Relaxed structures: Pm-3m BaZrO3(110) on P63/m Ba4Ta2O9(0001)

5 cells of BaZrO3(110) on 4 of Ba4Ta2O9(0001), with [1-10] along [11-20]; the film is strained by +2.3% and +0.2% in the plane and −0.8% along its normal. The learned potential PET-MAD placed the film on the substrate, for up to three pairs of terminations. DFT then relaxed up to 6 Å on each side of the interface, with the rest of the substrate held and the rest of the film rigid, and the same atoms of each slab alone.

The interface (83 Ba, 213 O, 24 Ta and 35 Zr atoms), relaxed in r2SCAN+rVV10:
355
Lattice="6.0695 0 0 0 21.0252 0 0 0 60.48" pbc="T T F"
Ba 0.036 10.47 7.139
Ba 0.036 20.983 7.139
O 2.014 10.033 8.456
O 2.014 20.545 8.456
O 5.711 1.758 8.624
O 4.799 9.132 8.617
O 5.711 12.27 8.624
O 4.799 19.645 8.617
O 1.551 4.026 8.675
O 4.758 4.54 8.706
O 2.607 7.179 8.651
O 1.551 14.538 8.675
O 4.758 15.053 8.706
O 2.607 17.692 8.651
Ba 0.042 6.808 8.97
Ba 0.042 17.32 8.97
Ba 3.032 1.915 9.097
Ba 3.032 12.427 9.097
Ta 6.051 3.471 9.48
Ta 3.088 8.76 9.459
Ta 6.051 13.984 9.48
Ta 3.088 19.273 9.459
Ba 3.043 5.264 10.797
Ba 3.043 15.777 10.797
O 1.602 8.309 10.923
O 1.602 18.821 10.923
O 1.175 2.469 10.988
O 4.607 2.931 11.001
O 0.258 5 10.96
O 4.215 7.766 10.954
O 3.35 10.291 10.958
O 1.175 12.982 10.988
O 4.607 13.444 11.001
O 0.258 15.513 10.96
O 4.215 18.278 10.954
O 3.35 20.804 10.958
Ba 6.066 0.001 11.054
Ba 6.066 10.513 11.054
Ta 0 3.504 12.45
Ta 3.035 8.761 12.45
Ta 0 14.017 12.45
Ta 3.035 19.273 12.45
Ba 3.035 1.752 12.898
Ba 0 7.008 12.898
Ba 3.035 12.265 12.898
Ba 0 17.521 12.898
O 5.654 1.862 13.295
O 1.63 3.966 13.295
O 4.855 4.685 13.295
O 2.619 7.118 13.295
O 4.665 9.222 13.295
O 1.82 9.941 13.295
O 5.654 12.374 13.295
O 1.63 14.478 13.295
O 4.855 15.198 13.295
O 2.619 17.631 13.295
O 4.665 19.734 13.295
O 1.82 20.454 13.295
Ba 0 0 15.069
Ba 3.035 5.256 15.069
Ba 0 10.513 15.069
Ba 3.035 15.769 15.069
O 4.249 0.571 16.843
O 1.405 1.291 16.843
O 3.45 3.394 16.843
O 1.214 5.827 16.843
O 4.439 6.547 16.843
O 0.415 8.651 16.843
O 4.249 11.084 16.843
O 1.405 11.803 16.843
O 3.45 13.907 16.843
O 1.214 16.34 16.843
O 4.439 17.06 16.843
O 0.415 19.163 16.843
Ba 0 3.504 17.239
Ba 3.035 8.761 17.239
Ba 0 14.017 17.239
Ba 3.035 19.273 17.239
Ta 3.035 1.752 17.687
Ta 0 7.008 17.687
Ta 3.035 12.265 17.687
Ta 0 17.521 17.687
Ba 0 0 19.173
O 2.745 0.235 19.173
O 4.494 2.26 19.173
O 1.866 2.762 19.173
Ba 3.035 5.256 19.173
O 5.779 5.491 19.173
O 1.459 7.516 19.173
O 4.9 8.018 19.173
Ba 0 10.513 19.173
O 2.745 10.747 19.173
O 4.494 12.772 19.173
O 1.866 13.275 19.173
Ba 3.035 15.769 19.173
O 5.779 16.004 19.173
O 1.459 18.029 19.173
O 4.9 18.531 19.173
Ta 3.035 1.752 20.659
Ta 0 7.008 20.659
Ta 3.035 12.265 20.659
Ta 0 17.521 20.659
Ba 0 3.504 21.107
Ba 3.035 8.761 21.107
Ba 0 14.017 21.107
Ba 3.035 19.273 21.107
O 4.249 0.571 21.503
O 1.405 1.291 21.503
O 3.45 3.394 21.503
O 1.214 5.827 21.503
O 4.439 6.547 21.503
O 0.415 8.651 21.503
O 4.249 11.084 21.503
O 1.405 11.803 21.503
O 3.45 13.907 21.503
O 1.214 16.34 21.503
O 4.439 17.06 21.503
O 0.415 19.163 21.503
Ba 0 0 23.277
Ba 3.035 5.256 23.277
Ba 0 10.513 23.277
Ba 3.035 15.769 23.277
O 5.654 1.862 25.051
O 1.63 3.966 25.051
O 4.855 4.685 25.051
O 2.619 7.118 25.051
O 4.665 9.222 25.051
O 1.82 9.941 25.051
O 5.654 12.374 25.051
O 1.63 14.478 25.051
O 4.855 15.198 25.051
O 2.619 17.631 25.051
O 4.665 19.734 25.051
O 1.82 20.454 25.051
Ba 3.035 1.752 25.448
Ba 0 7.008 25.448
Ba 3.035 12.265 25.448
Ba 0 17.521 25.448
Ta 6.067 3.501 25.904
Ta 3.03 8.754 25.89
Ta 6.068 14.021 25.881
Ta 3.037 19.277 25.896
Ba 3.021 5.2 27.321
Ba 2.992 15.767 27.346
O 1.14 2.497 27.396
O 4.615 3.017 27.391
O 0.309 5.047 27.364
O 4.163 7.807 27.38
O 1.521 8.322 27.362
O 3.24 10.317 27.412
Ba 6.005 10.556 27.373
O 1.132 13.001 27.384
O 4.578 13.484 27.372
O 0.246 15.52 27.358
O 4.172 18.242 27.381
O 1.519 18.721 27.352
O 3.257 20.741 27.448
Ba 6.032 0.01 27.531
Ta 5.999 13.989 28.84
Ta 6.058 3.449 28.882
Ta 2.92 8.878 28.876
Ta 2.895 19.198 28.885
Ba 5.985 7.085 29.152
Ba 5.988 17.508 29.204
Ba 2.936 12.31 29.409
Ba 3.004 1.557 29.627
O 2.556 7.161 29.598
O 2.536 17.497 29.638
O 5.62 1.857 29.728
O 1.651 3.87 29.728
O 4.895 4.75 29.693
O 4.566 9.347 29.703
O 5.618 12.357 29.732
O 1.549 14.502 29.656
O 4.798 15.191 29.663
O 1.664 9.93 29.82
O 4.496 19.677 29.818
O 1.635 20.258 29.763
Ba 3.014 5.359 31.168
Ba 3.027 15.601 31.386
Ba 5.632 10.612 31.587
Ba 4.962 19.858 32.242
O 3.311 13.193 32.418
O 3.776 0.974 32.709
O 4.178 17.454 32.933
O 4.214 8.905 32.95
O 4.276 4.889 33.308
O 2.204 6.923 33.955
O 2.243 15.528 33.995
O 2.572 19.669 34.127
Ba 5.523 2.796 34.174
O 2.202 2.896 34.187
Zr 2.645 13.154 34.237
Zr 2.635 0.73 34.285
Ba 5.596 7.034 34.311
Zr 2.779 9.082 34.252
O 2.445 11.107 34.311
Zr 2.747 17.594 34.327
Ba 5.673 15.51 34.393
Zr 2.625 4.91 34.452
O 0.733 4.926 35.515
O 0.902 0.744 35.56
O 0.999 13.411 35.593
O 4.059 13.481 35.603
O 0.98 17.513 35.629
O 3.945 0.879 35.739
O 1.015 8.959 35.671
O 3.96 8.883 35.801
O 3.956 17.381 35.831
O 3.761 4.947 36.012
Zr 5.599 0.679 37.106
Zr 5.631 9.141 37.106
Zr 5.614 13.285 37.099
Ba 2.512 2.772 37.249
O 5.572 2.806 37.177
Zr 5.574 4.915 37.199
O 5.576 7 37.223
Ba 2.545 11.172 37.163
O 5.545 11.216 37.23
Ba 2.545 15.389 37.185
O 5.601 15.423 37.158
Zr 5.624 17.568 37.152
Ba 2.554 19.626 37.191
Ba 2.516 7.08 37.273
O 5.519 19.639 37.269
O 1.019 0.704 38.619
O 4.054 0.704 38.619
O 1.019 4.909 38.619
O 4.054 4.909 38.619
O 1.019 9.114 38.619
O 4.054 9.114 38.619
O 1.019 13.319 38.619
O 4.054 13.319 38.619
O 1.019 17.524 38.619
O 4.054 17.524 38.619
Zr 2.536 0.704 40.09
O 2.536 2.807 40.09
Ba 5.571 2.807 40.09
Zr 2.536 4.909 40.09
O 2.536 7.012 40.09
Ba 5.571 7.012 40.09
Zr 2.536 9.114 40.09
O 2.536 11.217 40.09
Ba 5.571 11.217 40.09
Zr 2.536 13.319 40.09
O 2.536 15.422 40.09
Ba 5.571 15.422 40.09
Zr 2.536 17.524 40.09
O 2.536 19.627 40.09
Ba 5.571 19.627 40.09
O 1.019 0.704 41.561
O 4.054 0.704 41.561
O 1.019 4.909 41.561
O 4.054 4.909 41.561
O 1.019 9.114 41.561
O 4.054 9.114 41.561
O 1.019 13.319 41.561
O 4.054 13.319 41.561
O 1.019 17.524 41.561
O 4.054 17.524 41.561
Zr 5.571 0.704 43.032
Ba 2.536 2.807 43.032
O 5.571 2.807 43.032
Zr 5.571 4.909 43.032
Ba 2.536 7.012 43.032
O 5.571 7.012 43.032
Zr 5.571 9.114 43.032
Ba 2.536 11.217 43.032
O 5.571 11.217 43.032
Zr 5.571 13.319 43.032
Ba 2.536 15.422 43.032
O 5.571 15.422 43.032
Zr 5.571 17.524 43.032
Ba 2.536 19.627 43.032
O 5.571 19.627 43.032
O 1.019 0.704 44.504
O 4.054 0.704 44.504
O 1.019 4.909 44.504
O 4.054 4.909 44.504
O 1.019 9.114 44.504
O 4.054 9.114 44.504
O 1.019 13.319 44.504
O 4.054 13.319 44.504
O 1.019 17.524 44.504
O 4.054 17.524 44.504
Zr 2.536 0.704 45.975
O 2.536 2.807 45.975
Ba 5.571 2.807 45.975
Zr 2.536 4.909 45.975
O 2.536 7.012 45.975
Ba 5.571 7.012 45.975
Zr 2.536 9.114 45.975
O 2.536 11.217 45.975
Ba 5.571 11.217 45.975
Zr 2.536 13.319 45.975
O 2.536 15.422 45.975
Ba 5.571 15.422 45.975
Zr 2.536 17.524 45.975
O 2.536 19.627 45.975
Ba 5.571 19.627 45.975
O 1.019 0.704 47.446
O 4.054 0.704 47.446
O 1.019 4.909 47.446
O 4.054 4.909 47.446
O 1.019 9.114 47.446
O 4.054 9.114 47.446
O 1.019 13.319 47.446
O 4.054 13.319 47.446
O 1.019 17.524 47.446
O 4.054 17.524 47.446
Zr 5.611 0.706 48.933
Ba 2.545 2.807 48.885
O 5.556 2.808 48.931
Zr 5.611 4.911 48.933
Ba 2.545 7.012 48.885
O 5.556 7.013 48.931
Zr 5.611 9.116 48.933
Ba 2.545 11.217 48.885
O 5.556 11.218 48.931
Zr 5.611 13.322 48.933
Ba 2.545 15.422 48.885
O 5.556 15.423 48.931
Zr 5.611 17.526 48.933
Ba 2.545 19.628 48.885
O 5.556 19.628 48.931
O 3.856 0.703 50.189
O 3.856 4.908 50.189
O 3.856 9.113 50.189
O 3.856 13.318 50.189
O 3.856 17.523 50.189
O 0.846 0.706 50.541
O 0.846 4.911 50.541
O 0.846 9.116 50.541
O 0.846 13.321 50.541
O 0.846 17.526 50.541
Zr 2.786 0.706 51.833
Zr 2.786 4.911 51.833
Zr 2.786 9.116 51.833
Zr 2.786 13.321 51.833
Zr 2.786 17.526 51.833
O 2.375 2.809 51.943
Ba 5.643 2.81 51.922
O 2.375 7.014 51.943
Ba 5.643 7.015 51.922
O 2.375 11.219 51.943
Ba 5.643 11.22 51.922
O 2.375 15.424 51.943
Ba 5.643 15.425 51.922
O 2.375 19.629 51.943
Ba 5.643 19.63 51.922
O 4.378 0.705 52.899
O 4.378 4.91 52.899
O 4.378 9.115 52.899
O 4.378 13.32 52.899
O 4.378 17.525 52.899

The strained slab of Pm-3m BaZrO3(110) alone (35 Ba, 105 O and 35 Zr atoms), relaxed in r2SCAN+rVV10:
175
Lattice="6.0695 0 0 0 21.0252 0 0 0 33.6" pbc="T T F"
O 3.56 1.003 6.938
O 3.56 5.208 6.939
O 3.56 9.413 6.939
O 3.56 13.618 6.939
O 3.56 17.823 6.938
O 1.571 3.105 7.905
Ba 4.837 3.106 7.904
O 1.573 7.311 7.907
Ba 4.837 7.311 7.904
O 1.571 11.516 7.904
Ba 4.838 11.516 7.904
O 1.572 15.721 7.905
Ba 4.838 15.721 7.904
O 1.572 19.926 7.905
Ba 4.837 19.926 7.904
Zr 1.975 1.003 8.01
Zr 1.975 5.208 8.011
Zr 1.975 9.413 8.011
Zr 1.975 13.618 8.01
Zr 1.975 17.823 8.01
O 0.041 1.003 9.29
O 0.04 5.208 9.29
O 0.04 9.413 9.29
O 0.04 13.618 9.29
O 0.041 17.823 9.29
O 3.054 1.003 9.65
O 3.054 5.206 9.651
O 3.054 9.415 9.651
O 3.054 13.617 9.651
O 3.054 17.823 9.651
Zr 4.808 1.003 10.902
O 4.755 3.105 10.905
Zr 4.808 5.208 10.902
O 4.753 7.31 10.903
Zr 4.808 9.413 10.902
O 4.755 11.515 10.905
Zr 4.808 13.618 10.902
O 4.754 15.72 10.905
Zr 4.808 17.823 10.902
O 4.754 19.925 10.904
Ba 1.749 3.105 10.95
Ba 1.752 7.31 10.95
Ba 1.749 11.516 10.951
Ba 1.75 15.72 10.95
Ba 1.75 19.925 10.95
O 0.218 1.002 12.387
O 3.253 1.002 12.387
O 0.218 5.207 12.387
O 3.253 5.207 12.387
O 0.218 9.412 12.387
O 3.253 9.412 12.387
O 0.218 13.617 12.387
O 3.253 13.617 12.387
O 0.218 17.823 12.387
O 3.253 17.823 12.387
Zr 1.735 1.002 13.858
O 1.735 3.105 13.858
Ba 4.77 3.105 13.858
Zr 1.735 5.207 13.858
O 1.735 7.31 13.858
Ba 4.77 7.31 13.858
Zr 1.735 9.412 13.858
O 1.735 11.515 13.858
Ba 4.77 11.515 13.858
Zr 1.735 13.617 13.858
O 1.735 15.72 13.858
Ba 4.77 15.72 13.858
Zr 1.735 17.823 13.858
O 1.735 19.925 13.858
Ba 4.77 19.925 13.858
O 0.218 1.002 15.329
O 3.253 1.002 15.329
O 0.218 5.207 15.329
O 3.253 5.207 15.329
O 0.218 9.412 15.329
O 3.253 9.412 15.329
O 0.218 13.617 15.329
O 3.253 13.617 15.329
O 0.218 17.823 15.329
O 3.253 17.823 15.329
Zr 4.77 1.002 16.8
Ba 1.735 3.105 16.8
O 4.77 3.105 16.8
Zr 4.77 5.207 16.8
Ba 1.735 7.31 16.8
O 4.77 7.31 16.8
Zr 4.77 9.412 16.8
Ba 1.735 11.515 16.8
O 4.77 11.515 16.8
Zr 4.77 13.617 16.8
Ba 1.735 15.72 16.8
O 4.77 15.72 16.8
Zr 4.77 17.823 16.8
Ba 1.735 19.925 16.8
O 4.77 19.925 16.8
O 0.218 1.002 18.272
O 3.253 1.002 18.272
O 0.218 5.207 18.272
O 3.253 5.207 18.272
O 0.218 9.412 18.272
O 3.253 9.412 18.272
O 0.218 13.617 18.272
O 3.253 13.617 18.272
O 0.218 17.823 18.272
O 3.253 17.823 18.272
Zr 1.735 1.002 19.743
O 1.735 3.105 19.743
Ba 4.77 3.105 19.743
Zr 1.735 5.207 19.743
O 1.735 7.31 19.743
Ba 4.77 7.31 19.743
Zr 1.735 9.412 19.743
O 1.735 11.515 19.743
Ba 4.77 11.515 19.743
Zr 1.735 13.617 19.743
O 1.735 15.72 19.743
Ba 4.77 15.72 19.743
Zr 1.735 17.823 19.743
O 1.735 19.925 19.743
Ba 4.77 19.925 19.743
O 0.218 1.002 21.214
O 3.253 1.002 21.214
O 0.218 5.207 21.214
O 3.253 5.207 21.214
O 0.218 9.412 21.214
O 3.253 9.412 21.214
O 0.218 13.617 21.214
O 3.253 13.617 21.214
O 0.218 17.823 21.214
O 3.253 17.823 21.214
Zr 4.81 1.004 22.701
Ba 1.744 3.105 22.653
O 4.756 3.106 22.7
Zr 4.81 5.21 22.701
Ba 1.744 7.31 22.653
O 4.755 7.311 22.7
Zr 4.81 9.415 22.701
Ba 1.744 11.515 22.653
O 4.755 11.516 22.7
Zr 4.81 13.62 22.701
Ba 1.744 15.721 22.653
O 4.755 15.721 22.7
Zr 4.81 17.825 22.701
Ba 1.744 19.926 22.653
O 4.755 19.926 22.7
O 3.056 1.001 23.957
O 3.056 5.206 23.957
O 3.056 9.411 23.957
O 3.056 13.616 23.957
O 3.056 17.821 23.957
O 0.045 1.004 24.309
O 0.045 5.209 24.309
O 0.045 9.414 24.309
O 0.045 13.619 24.309
O 0.045 17.824 24.309
Zr 1.985 1.004 25.601
Zr 1.985 5.209 25.601
Zr 1.985 9.414 25.601
Zr 1.985 13.619 25.601
Zr 1.985 17.824 25.601
O 1.575 3.107 25.711
Ba 4.842 3.108 25.69
O 1.575 7.312 25.711
Ba 4.842 7.313 25.69
O 1.575 11.517 25.711
Ba 4.842 11.518 25.69
O 1.575 15.722 25.711
Ba 4.842 15.723 25.69
O 1.575 19.927 25.711
Ba 4.842 19.928 25.69
O 3.577 1.003 26.667
O 3.577 5.208 26.667
O 3.577 9.413 26.667
O 3.577 13.618 26.667
O 3.577 17.823 26.667
